Relaxed surfaces of Bi5Al2O12 (C2/m)

Miller indices refer to the conventional cell with roughly a = 12.6 Å, b = 6.0 Å, c = 7.1 Å, beta = 106.7°. A slab's termination, or an adsorbate's site, needn't be the most stable one. Unless it was free, the lattice is the bulk crystal's, which may come from another functional.

A (100) slab (4 Al, 10 Bi and 24 O atoms), relaxed in RPBE:
38
Lattice="6.0841 0 0 0 7.1986 0 0 0 25.1296" pbc="T T F"
Bi 0 0.056 7.445
Bi 0 3.617 7.456
O 1.4 1.832 7.662
O 4.684 1.832 7.662
O 1.49 5.43 8.045
O 4.594 5.43 8.045
O 0 0.531 9.55
Al 1.634 1.83 9.534
Al 4.45 1.83 9.534
Bi 3.042 5.431 9.489
O 3.042 0.525 9.595
O 0 3.127 9.561
O 3.042 3.138 9.602
O 1.629 5.442 11.222
O 4.455 5.442 11.222
O 1.397 1.816 11.459
O 4.687 1.816 11.459
Bi 0 3.649 11.809
Bi 0 7.188 11.774
Bi 3.042 1.813 13.321
Bi 3.042 5.472 13.355
O 1.645 3.645 13.671
O 4.439 3.645 13.671
O 1.413 0.019 13.908
O 4.671 0.019 13.908
O 0 2.324 15.528
O 0 4.936 15.534
Bi 0 0.031 15.641
O 3.042 2.335 15.568
Al 1.408 3.631 15.596
Al 4.676 3.631 15.596
O 3.042 4.93 15.58
O 1.552 0.031 17.084
O 4.532 0.031 17.084
O 1.642 3.629 17.468
O 4.442 3.629 17.468
Bi 3.042 1.844 17.673
Bi 3.042 5.405 17.685

A (100) slab with N added as an adsorbate (4 Al, 10 Bi, 1 N and 24 O atoms), relaxed in RPBE with the first 25 atoms held:
39
Lattice="6.0841 0 0 0 7.1986 0 0 0 25.1296" pbc="T T F"
Bi 0 0.056 6.195
Bi 0 3.617 6.206
O 1.4 1.832 6.412
O 4.684 1.832 6.412
O 1.49 5.43 6.795
O 4.594 5.43 6.795
Bi 3.042 5.431 8.239
O 0 0.531 8.3
O 3.042 0.525 8.345
Al 1.634 1.83 8.284
Al 4.45 1.83 8.284
O 0 3.127 8.311
O 3.042 3.138 8.352
O 1.629 5.442 9.972
O 4.455 5.442 9.972
O 1.397 1.816 10.209
O 4.687 1.816 10.209
Bi 0 7.188 10.524
Bi 0 3.649 10.559
Bi 3.042 1.813 12.071
Bi 3.042 5.472 12.105
O 1.645 3.645 12.421
O 4.439 3.645 12.421
O 1.413 0.019 12.658
O 4.671 0.019 12.658
O 0 2.323 14.274
O 3.042 2.334 14.307
Bi 0 0.037 14.35
Al 1.415 3.629 14.365
Al 4.669 3.629 14.365
O 0 4.917 14.382
O 3.042 4.926 14.366
O 1.576 0.075 15.832
O 4.508 0.075 15.832
O 1.63 3.521 16.277
O 4.454 3.521 16.277
Bi 3.042 1.913 16.432
Bi 3.042 5.642 16.467
N 3.042 0.469 18.023

A (100) slab with H added as an adsorbate (4 Al, 10 Bi, 1 H and 24 O atoms), relaxed in RPBE with the first 25 atoms held:
39
Lattice="6.0841 0 0 0 7.1986 0 0 0 25.1296" pbc="T T F"
Bi 0 0.056 6.195
Bi 0 3.617 6.206
O 1.4 1.832 6.412
O 4.684 1.832 6.412
O 1.49 5.43 6.795
O 4.594 5.43 6.795
Bi 3.042 5.431 8.239
O 0 0.531 8.3
O 3.042 0.525 8.345
Al 1.634 1.83 8.284
Al 4.45 1.83 8.284
O 0 3.127 8.311
O 3.042 3.138 8.352
O 1.629 5.442 9.972
O 4.455 5.442 9.972
O 1.397 1.816 10.209
O 4.687 1.816 10.209
Bi 0 7.188 10.524
Bi 0 3.649 10.559
Bi 3.042 1.813 12.071
Bi 3.042 5.472 12.105
O 1.645 3.645 12.421
O 4.439 3.645 12.421
O 1.413 0.019 12.658
O 4.671 0.019 12.658
Bi 0.029 0.029 14.316
O 6.055 2.327 14.326
Al 1.38 3.634 14.292
Al 4.648 3.631 14.339
O 6.055 4.938 14.336
O 2.994 2.358 14.4
O 2.991 4.908 14.407
O 1.547 0.033 15.861
O 4.536 0.026 15.88
O 1.478 3.63 16.273
O 4.436 3.634 16.266
Bi 3.11 1.737 16.422
Bi 3.123 5.505 16.437
H 0.545 3.638 16.574

A (100) slab with H added as an adsorbate (4 Al, 10 Bi, 1 H and 24 O atoms), relaxed in RPBE with the first 25 atoms held:
39
Lattice="6.0841 0 0 0 7.1986 0 0 0 25.1296" pbc="T T F"
Bi 0 0.056 6.195
Bi 0 3.617 6.206
O 1.4 1.832 6.412
O 4.684 1.832 6.412
O 1.49 5.43 6.795
O 4.594 5.43 6.795
Bi 3.042 5.431 8.239
O 0 0.531 8.3
O 3.042 0.525 8.345
Al 1.634 1.83 8.284
Al 4.45 1.83 8.284
O 0 3.127 8.311
O 3.042 3.138 8.352
O 1.629 5.442 9.972
O 4.455 5.442 9.972
O 1.397 1.816 10.209
O 4.687 1.816 10.209
Bi 0 7.188 10.524
Bi 0 3.649 10.559
Bi 3.042 1.813 12.071
Bi 3.042 5.472 12.105
O 1.645 3.645 12.421
O 4.439 3.645 12.421
O 1.413 0.019 12.658
O 4.671 0.019 12.658
Al 1.498 3.718 14.329
Al 4.586 3.718 14.329
O 0 4.901 14.273
Bi 0 7.037 14.331
O 3.042 2.383 14.353
O 3.042 4.979 14.369
O 0 2.372 14.508
H 0 2.4 15.492
O 1.527 0.004 15.826
O 4.557 0.003 15.826
O 1.629 3.658 16.227
O 4.455 3.658 16.227
Bi 3.042 1.965 16.463
Bi 3.042 5.548 16.467

A (11-1) slab (6 Al, 15 Bi and 36 O atoms, net moment 2.1 μB), relaxed in r2SCAN with the first 19 atoms held:
57
Lattice="6.9097 0 0 2.5293 8.1044 0 0 0 26.4776" pbc="T T F"
Bi 6.668 7.303 11.699
O 3.742 4.612 11.819
O 8.017 5.478 11.844
O 3.606 1.558 11.891
Al 2.824 6.26 12.053
O 8.726 7.97 12.438
Bi 0.98 1.261 12.477
O 6.284 3.018 12.455
O 4.375 7.235 12.549
Bi 4.329 3.005 13.239
O 6.813 6.88 13.928
O 2.375 2.992 14.023
Bi 7.679 4.749 14
O 2.463 6.145 14.039
Al 8.365 7.854 14.424
O 0.642 0.532 14.634
O 5.053 4.452 14.587
O 4.917 1.398 14.659
Bi 4.521 6.812 14.779
Bi 2.402 4.435 7.246
O 3.832 2.486 7.388
O 8.72 6.501 7.618
O 6.376 1.534 7.695
Al 5.452 3.054 7.926
O 6.894 4.172 7.938
O 4.37 5.032 7.975
Bi 6.109 6.418 7.98
O 4.569 8.054 8.234
Bi 2.542 8.024 8.832
Bi 3.216 1.659 9.329
O 2.45 3.941 9.334
O 7.367 8.001 9.572
O 5.028 3.199 9.704
Al 4.043 4.845 9.948
O 5.788 5.724 10.053
O 0.768 1.393 10.229
Bi 7.136 3.837 10.297
O 3.112 6.476 10.25
Bi 1.523 2.174 16.18
O 7.891 4.618 16.249
O 8.077 7.638 16.227
O 2.871 0.286 16.424
Al 4.616 1.165 16.529
O 3.631 2.811 16.774
O 3.821 6.113 16.906
O 6.209 2.069 17.143
Bi 5.443 4.351 17.149
Bi 8.646 6.091 17.645
O 6.619 6.061 18.244
O 4.289 0.979 18.503
O 1.765 1.838 18.54
Bi 5.079 7.697 18.498
Al 3.207 2.956 18.551
O 2.283 4.477 18.782
O 2.468 7.613 18.86
O 4.827 3.524 19.09
Bi 6.257 1.576 19.231

A (100) slab (4 Al, 10 Bi and 24 O atoms, net moment 1.2 μB), relaxed in r2SCAN:
38
Lattice="5.9714 0 0 0 7.0151 0 0 0 24.8914" pbc="T T F"
Bi 0 3.414 7.409
Bi 0 6.949 7.416
O 1.372 1.668 7.665
O 4.599 1.668 7.665
O 1.454 5.174 8.047
O 4.517 5.174 8.047
Bi 2.986 5.15 9.43
O 0 0.403 9.518
Al 1.61 1.67 9.486
Al 4.361 1.67 9.486
O 0 2.955 9.514
O 2.986 2.953 9.547
O 2.986 0.369 9.604
O 1.578 5.127 11.095
O 4.394 5.127 11.095
O 1.379 1.708 11.393
O 4.593 1.708 11.393
Bi 0 3.511 11.668
Bi 0 6.936 11.702
Bi 2.986 1.73 13.224
Bi 2.986 5.321 13.189
O 1.607 3.534 13.499
O 4.364 3.534 13.499
O 1.408 0.115 13.796
O 4.563 0.115 13.796
O 0 2.289 15.345
O 0 4.873 15.288
O 2.986 2.287 15.378
Al 1.376 3.572 15.405
Al 4.596 3.572 15.405
O 2.986 4.839 15.374
Bi 0 0.092 15.462
O 1.532 0.068 16.845
O 4.44 0.068 16.845
O 1.613 3.574 17.226
O 4.358 3.574 17.226
Bi 2.986 1.828 17.482
Bi 2.986 5.308 17.475

A (11-2) slab (8 Al, 20 Bi and 48 O atoms, net moment 3.1 μB), relaxed in r2SCAN:
76
Lattice="6.9097 0 0 -0.0509 11.9746 0 0 0 25.7474" pbc="T T F"
O 3.107 6.6 7.415
O 2.495 4.016 7.638
O 5.651 5.858 7.608
O 6.133 10.153 7.763
O 1.911 11.66 7.778
O 4.939 3.464 7.855
Al 4.004 5.069 7.905
Bi 3.481 10.198 8.226
Bi 3.308 2.148 8.269
Bi 0.074 4.323 8.295
Bi 6.548 7.972 8.276
Bi 0.041 11.827 8.624
O 1.825 8.817 8.786
O 4.951 0.231 9.079
O 0.749 1.8 9.087
O 1.084 6.257 9.131
O 4.397 8.165 9.116
Al 2.768 7.164 9.164
O 3.726 5.555 9.648
O 3.542 2.635 10.428
O 3.2 10.261 10.431
O 0.552 10.965 10.412
O 6.288 4.207 10.478
O 6.809 8.311 10.49
Al 1.488 9.37 10.661
O 2.439 7.732 10.972
Bi 4.126 0.337 11.301
Bi 1.019 2.552 11.258
Bi 4.325 4.476 11.365
Bi 0.733 6.344 11.397
Bi 4.587 8.609 11.359
O 6.194 1.256 11.776
O 2.376 4.684 12.085
O 5.159 6.251 12.134
O 1.848 0.629 12.169
O 5.431 10.697 12.18
Al 0.241 11.502 12.17
O 1.201 9.892 12.533
O 4.877 3.475 13.215
O 4.281 0.763 13.578
Al 5.837 1.865 13.577
O 0.647 2.67 13.568
O 0.92 7.116 13.613
O 3.702 8.683 13.662
O 6.845 0.137 13.971
Bi 2.003 1.055 14.447
Bi 1.492 4.758 14.388
Bi 5.346 7.023 14.35
Bi 1.754 8.891 14.382
Bi 5.06 10.815 14.489
O 3.64 5.635 14.776
Al 4.591 3.997 15.086
O 5.527 2.402 15.335
O 2.878 3.106 15.316
O 6.18 5.056 15.257
O 6.7 9.16 15.269
O 2.536 10.732 15.319
O 2.353 7.812 16.099
O 1.682 5.201 16.631
Al 3.311 6.203 16.584
O 4.995 7.11 16.616
O 1.178 1.162 16.668
O 5.329 11.567 16.661
O 4.253 4.55 16.962
Bi 6.038 1.54 17.123
Bi 2.598 3.169 17.521
Bi 6.44 5.395 17.472
Bi 6.004 9.044 17.452
Bi 2.771 11.219 17.479
Al 2.075 8.298 17.842
O 1.139 9.903 17.892
O 4.168 1.707 17.969
O 6.856 3.214 17.984
O 0.427 7.509 18.14
O 3.583 9.351 18.109
O 2.972 6.767 18.333

A (310) slab (8 Al, 20 Bi and 48 O atoms), relaxed in r2SCAN:
76
Lattice="7.0151 0 0 1.7731 10.7664 0 0 0 27.7151" pbc="T T F"
O 6.491 3.828 7.254
O 1.497 0.758 8.079
O 5.471 0.981 8.225
O 4.978 8.404 8.208
O 1.995 8.182 8.283
Bi 6.994 2.277 8.515
Al 5.641 4.852 8.459
Bi 1.911 5.93 8.722
Bi 7.087 9.429 8.695
O 4.191 5.805 8.784
O 6.65 6.238 8.88
Bi 3.429 9.554 8.98
Bi 3.509 1.932 9.266
O 1.554 3.282 9.339
O 5.505 3.429 9.593
Al 5.225 7.131 9.669
O 5.168 10.588 9.845
O 1.771 10.247 10.115
O 6.507 8.42 10.523
O 3.994 8.353 10.616
O 1.927 6.042 10.792
O 5.279 6.128 11.287
O 3.496 2.3 11.433
Al 5.291 9.615 11.527
O 7.051 1.942 11.618
Bi 1.679 3.635 12.015
Bi 5.328 3.717 12.045
O 4.79 0.031 12.218
Bi 7.082 7.085 12.303
O 3.99 10.731 12.309
Bi 8.778 10.761 12.251
Bi 3.49 6.962 12.413
O 1.695 8.769 12.793
O 5.361 8.352 12.886
Al 3.512 1.17 13.019
O 3.475 4.649 13.017
O 7.059 4.63 13.379
O 2.261 2.482 13.828
O 4.754 2.486 13.887
O 6.971 0.338 14.336
O 3.54 0.318 14.698
Al 3.503 3.797 14.696
O 3.428 7.383 14.829
O 7.093 6.966 14.922
Bi 5.298 8.772 15.302
O 4.798 5.004 15.407
Bi 1.706 8.65 15.412
O 2.225 4.937 15.497
Bi 7.025 4.974 15.464
Bi 1.687 1.251 15.67
Bi 5.337 1.333 15.7
O 6.979 3.026 16.097
Al 3.498 6.12 16.188
O 3.519 2.668 16.282
O 3.509 9.606 16.428
O 6.861 9.693 16.923
O 4.794 7.382 17.099
O 2.282 7.315 17.192
O 7.017 5.488 17.601
O 3.62 5.147 17.87
Al 3.563 8.603 18.046
O 1.51 1.539 18.122
O 5.461 1.686 18.376
Bi 3.506 3.036 18.449
Bi 5.359 6.18 18.735
O 2.139 9.497 18.835
O 4.598 9.929 18.931
Bi 1.701 6.306 19.02
Bi 6.878 9.804 18.994
Bi 7.036 2.691 19.2
Al 1.374 0.116 19.256
O 6.794 7.552 19.432
O 1.545 3.987 19.49
O 3.81 7.33 19.507
O 5.518 4.21 19.637
O 0.524 1.14 20.461

A (311) slab (8 Al, 20 Bi and 48 O atoms), relaxed in r2SCAN:
76
Lattice="9.2124 0 0 -4.4556 9.9602 0 0 0 27.4458" pbc="T T F"
Bi 6.419 2.635 7.429
O -0.343 2.876 7.561
O 4.552 2.153 8.384
O 7.295 1.152 8.602
Bi -0.131 4.707 8.59
O 6.76 4.217 8.778
Al -0.21 1.769 9.034
O 1.554 1.531 9.139
O 2.199 4.419 9.152
Bi 3.171 2.61 9.819
Bi 2.576 6.439 9.926
O -0.547 3.312 10.154
O 4.793 6.543 10.198
O 8.737 0.635 10.545
Al 6.669 3.746 10.527
O 0.357 6.247 10.529
Bi 6.447 0.29 10.637
O 3.89 0.792 10.81
O 4.814 3.86 10.755
Bi 5.32 8.488 11.086
O 6.778 2.226 11.529
O 3.125 8.348 11.46
O 6.869 5.222 11.563
O 2.222 2.732 11.711
Al 4.958 5.444 11.689
O 2.992 5.718 11.922
O -1.531 8.143 11.965
Bi 0.075 2.202 12.074
Bi -0.562 6.33 12.357
Bi 3.3 0.169 12.696
O 4.964 7.076 12.808
O 5.459 0.105 12.914
O 1.165 0.175 13.018
Al 2.964 7.353 13.033
O 0.26 4.583 13.113
O 1.097 7.428 13.275
O 4.946 4.515 13.394
Bi 2.654 4.113 13.545
Bi 5.973 2.208 13.901
O 3.681 1.807 14.052
O 3.075 8.854 14.171
O 8.368 1.739 14.333
O -1.75 6.147 14.428
Al 1.207 8.929 14.413
O 3.169 6.216 14.532
O -0.793 9.206 14.637
Bi 5.327 6.153 14.75
Bi 4.734 9.952 15.089
Bi -0.66 4.12 15.372
O 5.636 0.603 15.524
O -3.51 8.139 15.481
O 6.405 3.59 15.735
Al 3.669 0.877 15.757
O 1.759 1.1 15.883
O 1.85 4.096 15.917
O 1.047 7.934 15.986
Bi -1.148 7.794 16.36
O 4.737 5.53 16.636
O 3.814 2.462 16.691
Bi 2.18 6.032 16.809
O 8.271 0.075 16.917
Al 1.959 2.576 16.919
O -0.109 5.687 16.901
O -0.621 9.739 17.247
O -0.038 3.009 17.292
Bi 1.596 9.843 17.52
Bi 5.456 3.711 17.626
O 6.429 1.903 18.294
O -2.14 4.79 18.306
Al -0.375 4.553 18.411
O 1.867 2.105 18.667
O 1.332 5.17 18.844
Bi -0.454 1.614 18.855
O 4.075 4.169 19.062
O -0.242 3.445 19.884
Bi 2.209 3.686 20.017

A (31-1) slab (8 Al, 20 Bi and 48 O atoms), relaxed in r2SCAN:
76
Lattice="8.4899 0 0 2.2314 8.9381 0 0 0 29.0869" pbc="T T F"
Bi 3.29 1.325 7.425
O 4.801 7.8 7.592
O 4.364 2.965 8.253
O 4.677 0.07 8.372
Bi 3.142 7.95 8.837
Al 6.019 7.426 8.922
O 1.9 1.274 8.975
O 5.872 5.633 9.036
O 2.941 5.795 9.441
Bi 4.454 4.333 9.79
Bi 5.997 0.622 10.133
O 7.414 7.421 10.203
O 4.754 8.104 10.221
Bi 9.308 5.853 10.542
Al 2.612 1.215 10.638
O 5.931 2.948 10.616
O 2.895 3.075 10.8
O 8.722 3.621 10.978
O 10.069 8.026 11.08
O 4.23 0.728 11.362
O 5.074 5.102 11.723
O 1.431 1.335 12.008
Bi 6.077 7.279 12.004
Al 1.639 3.257 12.162
Bi 7.065 3.654 12.25
O 1.855 5.259 12.372
O 7.77 5.718 12.402
O 6.979 1.391 12.535
Bi 10.68 8.857 12.91
O 3.758 7.58 13.267
O 2.905 3.097 13.523
O 8.804 3.612 13.589
Bi 3.761 5.213 13.603
Bi 4.773 1.571 13.704
Al 9.048 5.618 13.815
O 9.321 7.505 13.92
O 6.732 8.291 14.042
O 5.925 3.766 14.106
O 0.465 0.747 14.981
O 1.89 5.161 15.045
O 7.79 5.947 15.167
Al 8.063 7.834 15.272
Bi 1.617 2.943 15.383
O 6.076 0.901 15.498
Bi 4.86 8.239 15.484
O 3.485 1.417 15.564
O 4.863 5.872 15.82
Bi 6.431 4.595 16.176
O 7.901 3.122 16.552
O 9.342 7.733 16.685
O 6.766 8.192 16.715
Bi 7.815 0.86 16.837
Al 4.751 1.257 16.925
O 4.959 3.179 17.079
Bi 2.544 6.173 17.083
O 3.547 8.35 17.364
O 2.16 3.785 17.725
O 7.042 5.425 18.007
O 6.158 0.892 18.109
O 3.494 1.439 18.287
Al 3.778 3.299 18.449
O 0.459 1.565 18.471
Bi 7.803 7.599 18.545
O 3.867 5.347 18.866
O 9.697 6.031 18.884
Bi 8.882 3.892 18.954
Bi 1.936 0.181 19.297
O 5.681 7.657 19.646
O 4.49 3.24 20.111
O 2.749 7.819 20.05
Bi 5.479 5.502 20.25
Al 2.602 6.026 20.165
O 1.713 4.444 20.714
O 2.026 1.548 20.834
O 3.82 5.652 21.494
Bi 3.1 3.188 21.662

A (110) slab (8 Al, 20 Bi and 48 O atoms), relaxed in r2SCAN:
76
Lattice="6.9097 0 0 3.3094 13.5604 0 0 0 25.16" pbc="T T F"
Bi 5.224 6.319 7.128
O 5.554 4.309 7.324
O 3.807 8.714 7.526
O 3.738 2.407 7.828
O 3.24 5.998 7.777
O 8.711 10.145 7.816
O 7.316 12.828 7.885
Bi 2.086 7.746 8.275
Al 5.226 3.205 8.648
Al 3.508 10.07 8.67
Bi 2.316 4.201 8.868
O 6.021 6.747 9.011
Bi 3.286 0.824 9.081
Bi 7.467 11.179 9.101
O 1.352 0.185 9.17
O 5.16 10.666 9.249
O 6.865 3.519 9.487
O 5.025 1.709 9.93
O 4.301 4.202 9.926
O 9.555 11.239 9.941
O 3.096 8.73 9.98
O 2.502 2.438 10.371
O 1.751 5.725 10.412
O 7.468 9.625 10.442
O 6.965 12.688 10.606
Bi 6.212 5.333 10.659
Bi 4.389 12.186 10.859
Bi 7.139 1.846 11.017
Bi 5.315 8.633 10.963
Al 4.045 2.876 11.367
Al 9.125 9.681 11.364
O 4.402 6.705 11.945
O 5.753 3.239 12.001
O 4.004 10.078 11.987
O 9.57 13.372 12.089
Bi 2.479 6.087 12.398
O 8.706 8.213 12.438
O 3.721 1.43 12.579
O 3.137 3.98 12.581
O 8.372 10.757 12.722
Bi 7.689 12.883 12.762
O 7.508 5.598 13.071
O 1.106 2.171 13.159
O 6.164 8.893 13.173
O 5.766 12.265 13.215
Al 2.813 2.534 13.793
Al 7.953 9.29 13.796
Bi 6.629 3.565 14.143
Bi 4.853 10.337 14.197
Bi 5.779 6.784 14.301
Bi 0.646 0.077 14.501
O 3.203 6.282 14.554
O 2.7 9.345 14.718
O 8.418 13.245 14.748
O 4.356 2.972 14.789
O 2.558 1.208 15.234
O 1.833 3.701 15.23
O 7.523 7.732 15.219
O 7.072 10.24 15.18
O 6.904 1.891 15.673
O 5.008 8.304 15.911
O 5.507 5.225 15.99
Bi 3.573 4.586 16.079
Bi 2.701 7.792 16.059
O 4.147 12.224 16.149
Bi 4.543 1.209 16.292
Al 1.633 2.205 16.512
Al 6.66 8.901 16.49
Bi 8.082 11.224 16.885
O 3.121 3.003 17.332
O 2.852 6.143 17.275
O 8.367 8.825 17.344
O 6.928 12.972 17.383
O 6.361 10.257 17.634
O 1.305 1.101 17.836
Bi 4.944 12.651 18.032

A (110) slab (4 Al, 10 Bi and 24 O atoms, net moment 1.4 μB), relaxed in r2SCAN:
38
Lattice="6.9097 0 0 -1.8002 6.7802 0 0 0 27.04" pbc="T T F"
Bi 6.142 1.453 7.592
O 0.757 2.604 8.321
O 5.222 2.895 8.736
O 4.682 6.68 8.911
Bi 2.8 2.459 9.371
Al -0.216 3.379 9.811
O 1.516 3.89 10.274
O 2.085 0.71 10.507
O -1.129 4.595 10.882
Bi -1.717 6.74 10.928
O -0.458 2.105 11.1
O 3.76 2.763 11.397
O 3.239 6.307 11.567
Al 5.435 3.233 12.217
Bi 2.292 4.259 12.399
Bi 3.381 0.799 12.499
O 0.972 0.014 12.866
O 0.041 3.731 13.261
O 5.039 1.837 13.545
O 4.4 4.258 13.495
O 2.488 2.364 13.779
O 1.557 6.081 14.174
Bi -0.852 5.296 14.541
Bi 0.237 1.837 14.641
Al 4.004 2.863 14.823
O 4.4 6.568 15.473
O 5.679 3.332 15.643
O 2.988 3.99 15.94
Bi 2.446 6.135 16.112
O 3.659 1.5 16.158
O 0.444 5.386 16.533
O 1.013 2.205 16.766
Al 2.746 2.716 17.229
Bi -0.27 3.636 17.669
O 2.957 6.196 18.129
O 4.217 3.2 18.304
O 1.772 3.492 18.719
Bi 3.297 4.642 19.448

A (31-3) slab (10 Al, 25 Bi and 60 O atoms, net moment 4.3 μB), relaxed in r2SCAN:
95
Lattice="10.9114 0 0 -4.9341 10.9109 0 0 0 25.1264" pbc="T T F"
O 2.718 5.872 7.317
Bi 3.731 7.769 7.325
O 3.523 3.175 7.616
O 6.126 8.9 7.601
O 5.151 6.322 7.999
Al 4.078 4.813 8.082
Bi 7.362 7.274 8.168
O 1.856 0.494 8.392
O 0.31 7.203 8.371
Bi -1.441 3.886 8.459
O 3.937 10.277 8.477
O 0.61 4.468 8.58
Bi 5.91 10.753 8.62
O 5.484 3.741 8.671
Al 1.632 6.02 8.936
O -0.465 1.938 9.089
O -2.155 8.616 9.22
Bi 2.091 2.879 9.274
O 2.853 7.606 9.264
Bi -1.067 10.627 9.34
O -1.727 5.863 9.457
O 3.058 4.957 9.628
O 6.252 0.816 9.693
Al -0.655 7.395 9.944
O 8.128 3.357 10.236
O 6.816 7.271 10.251
O 0.225 9.018 10.323
Bi 2.528 9.981 10.251
O 3.912 1.975 10.543
Bi 5.946 2.69 10.5
O 6.288 9.958 10.47
O 0.768 6.298 10.667
Bi 4.379 6.592 10.661
Al -3.186 8.814 10.979
O -2.028 10.304 11.251
O 8.834 0.427 11.419
Bi 8.052 5.643 11.407
Bi -0.907 2.354 11.547
O 5.749 4.537 11.464
O -1.746 7.619 11.516
O 1.436 3.447 11.701
O 4.181 8.654 11.654
Al 5.366 10.072 12.092
Bi 2.585 1.565 12.529
O 6.354 1.856 12.493
O 3.176 6.052 12.506
O 1.909 10.001 12.511
O 0.306 0.741 12.616
O -0.961 4.689 12.621
Bi 1.108 5.371 12.563
O 6.773 8.885 12.634
Bi -0.369 9.177 12.597
Al 7.761 0.67 13.035
O 0.779 7.294 13.425
O 8.946 2.087 13.472
O 3.961 3.122 13.611
Bi 3.122 8.388 13.58
Bi 5.075 5.099 13.719
O 7.378 6.204 13.663
O 4.293 10.315 13.707
O 4.244 0.438 13.876
Al 5.402 1.927 14.147
Bi 8.748 4.149 14.466
O 1.448 4.443 14.46
Bi 7.181 8.051 14.626
O -1.696 8.766 14.583
O 6.839 0.784 14.656
O 1.99 1.723 14.804
Bi -0.312 0.761 14.876
O 6.311 3.47 14.875
O 4.999 7.384 14.891
Al 2.87 3.346 15.182
O -4.037 9.926 15.433
O -0.842 5.785 15.498
O 3.942 4.878 15.669
Bi 3.283 0.114 15.786
O 4.371 2.125 15.907
O -0.637 3.136 15.863
Bi 0.125 7.863 15.852
O 2.681 8.803 16.038
Al 0.583 4.721 16.191
O 1.605 6.273 16.547
O 7.643 7.001 16.456
Bi 2.282 10.899 16.507
O 9.19 0.464 16.65
Bi 3.657 6.855 16.667
O 0.36 10.247 16.734
O 1.906 3.539 16.756
Bi 5.765 3.467 16.959
Al -1.863 5.929 17.044
O 7.976 4.42 17.128
O 7.001 1.841 17.526
O -1.307 7.567 17.51
Bi 9.396 2.972 17.801
O -0.503 4.869 17.809

A (22-1) slab (8 Al, 20 Bi and 48 O atoms), relaxed in r2SCAN:
76
Lattice="6.9097 0 0 0.7291 13.9393 0 0 0 24.8896" pbc="T T F"
Bi 1.494 8.074 7.378
O 1.894 0.158 7.932
O 6.236 1.606 7.924
O 3.88 2.968 7.883
O 6.237 7.598 7.916
O 3.245 9.32 7.94
O 0.838 9.954 7.9
Bi 2.535 4.624 8.411
Al 5.532 3.076 8.585
Bi 5.337 9.577 8.596
O 6.766 4.346 8.659
Bi 0.825 13.908 8.849
Al 2.283 10.526 8.935
O 1.856 6.952 9.261
Bi 3.192 1.317 9.368
O 3.932 11.305 9.414
O 4.213 5.282 9.527
O 5.717 13.549 9.463
Bi 6.163 6.223 9.632
O 1.327 11.97 9.558
O 2.434 3.565 10.226
O 5.047 2.792 10.307
O 0.999 0.906 10.422
O 4.522 8.175 10.394
O 1.875 9.658 10.497
O 6.196 10.538 10.612
Bi 4.893 12.269 11.027
Al 4.026 4.236 11.156
Bi 2.577 7.697 11.156
Al 0.985 11.139 11.2
Bi 7.047 3.127 11.406
O 5.748 4.833 11.705
O 3.501 0.23 11.91
O 0.661 7.373 11.93
O 2.617 11.894 11.963
O 6.916 12.638 11.958
O 3.194 5.752 12.061
Bi 5.728 9.054 12.319
Bi 1.13 0.037 12.571
O 3.665 3.338 12.828
O 0.672 10.392 12.932
O 4.971 11.136 12.926
O 6.198 1.718 12.96
O 3.357 8.86 12.98
O 1.111 4.258 13.184
Bi 6.721 5.963 13.484
Bi 4.282 1.394 13.733
Al 2.833 4.854 13.734
Al 6.603 11.891 13.689
Bi 2.695 10.761 13.862
O 1.392 12.492 14.277
O 5.713 13.372 14.393
O 2.336 0.916 14.496
O 5.859 8.185 14.468
O 1.811 6.298 14.582
O 4.425 5.525 14.664
Bi 0.696 2.868 15.258
O 6.261 11.06 15.331
O 2.646 3.809 15.363
O 1.871 9.481 15.427
Bi 3.667 7.774 15.522
O 3.656 11.725 15.475
O 5.002 2.139 15.629
Bi 6.763 9.122 16.041
Al 5.305 12.504 15.955
O 7.002 4.745 16.231
Al 1.327 6.015 16.304
Bi 2.251 13.453 16.293
Bi 4.324 4.467 16.478
O 0.622 1.493 16.974
O 2.979 6.122 17.006
O 0.623 7.484 16.966
O 4.965 8.932 16.957
O 6.75 13.076 16.99
O 4.343 13.71 16.95
Bi 5.365 1.017 17.511
